Relaxed surfaces of BiInO2 (P63/mmc)

Miller indices refer to the conventional cell with roughly a = 3.4 Å, c = 14.0 Å. A slab's termination, or an adsorbate's site, needn't be the most stable one. Unless it was free, the lattice is the bulk crystal's, which may come from another functional.

A (0001) slab (2 Bi, 2 In and 4 O atoms), relaxed in RPBE with the first 3 atoms held:
8
Lattice="3.4144 0 0 -1.7072 2.957 0 0 0 26.1286" pbc="T T F"
Bi 0 1.971 11.855
O 0 1.971 14.273
In 0 0 15.377
O 1.707 0.986 7.508
In 0 0 8.309
O 0 1.971 9.693
O 1.707 0.986 16.54
Bi 1.707 0.986 18.821

A (0001) slab with Cl added as an adsorbate (6 Bi, 1 Cl, 6 In and 12 O atoms), relaxed in RPBE with the first 18 atoms held:
25
Lattice="0 5.914 0 -5.1217 2.957 0 0 0 26.1286" pbc="T T F"
O -1.707 0.986 6.258
O -3.414 3.943 6.258
O 0 3.943 6.258
In 0 0 7.059
In -1.707 2.957 7.059
In -3.414 5.914 7.059
O -3.414 1.971 8.443
O 0 1.971 8.443
O -1.707 4.928 8.443
Bi -3.414 1.971 10.605
Bi 0 1.971 10.605
Bi -1.707 4.928 10.605
O -3.414 1.971 13.023
O 0 1.971 13.023
O -1.707 4.928 13.023
In 0 0 14.127
In -1.707 2.957 14.127
In -3.414 5.914 14.127
O -1.707 1.002 15.295
O -3.428 3.935 15.295
O -5.106 6.891 15.297
Bi -3.352 3.979 17.575
Bi -0.066 3.981 17.578
Bi -1.708 6.827 17.575
Cl -1.691 4.919 19.99

A (0001) slab with Cl added as an adsorbate (6 Bi, 1 Cl, 6 In and 12 O atoms), relaxed in RPBE with the first 18 atoms held:
25
Lattice="0 5.914 0 -5.1217 2.957 0 0 0 26.1286" pbc="T T F"
O -1.707 0.986 6.258
O -3.414 3.943 6.258
O 0 3.943 6.258
In 0 0 7.059
In -1.707 2.957 7.059
In -3.414 5.914 7.059
O -3.414 1.971 8.443
O 0 1.971 8.443
O -1.707 4.928 8.443
Bi -3.414 1.971 10.605
Bi 0 1.971 10.605
Bi -1.707 4.928 10.605
O -3.414 1.971 13.023
O 0 1.971 13.023
O -1.707 4.928 13.023
In 0 0 14.127
In -1.707 2.957 14.127
In -3.414 5.914 14.127
O -1.707 0.985 15.332
O -0.007 3.93 15.285
O -3.407 3.955 15.285
Bi -1.705 0.984 17.561
Bi -3.456 3.872 17.589
Bi -5.081 6.971 17.589
Cl -4.283 2.473 20.039

A (0001) slab with Cl added as an adsorbate (6 Bi, 1 Cl, 6 In and 12 O atoms), relaxed in RPBE with the first 18 atoms held:
25
Lattice="0 5.914 0 -5.1217 2.957 0 0 0 26.1286" pbc="T T F"
O -1.707 0.986 6.258
O -3.414 3.943 6.258
O 0 3.943 6.258
In 0 0 7.059
In -1.707 2.957 7.059
In -3.414 5.914 7.059
O -3.414 1.971 8.443
O 0 1.971 8.443
O -1.707 4.928 8.443
Bi -3.414 1.971 10.605
Bi 0 1.971 10.605
Bi -1.707 4.928 10.605
O -3.414 1.971 13.023
O 0 1.971 13.023
O -1.707 4.928 13.023
In 0 0 14.127
In -1.707 2.957 14.127
In -3.414 5.914 14.127
O -3.414 3.943 15.225
O -1.707 0.986 15.348
O 0 3.943 15.348
Bi -1.707 0.986 17.569
Bi 0 3.943 17.569
Bi -3.414 3.943 17.666
Cl -3.414 3.943 20.292
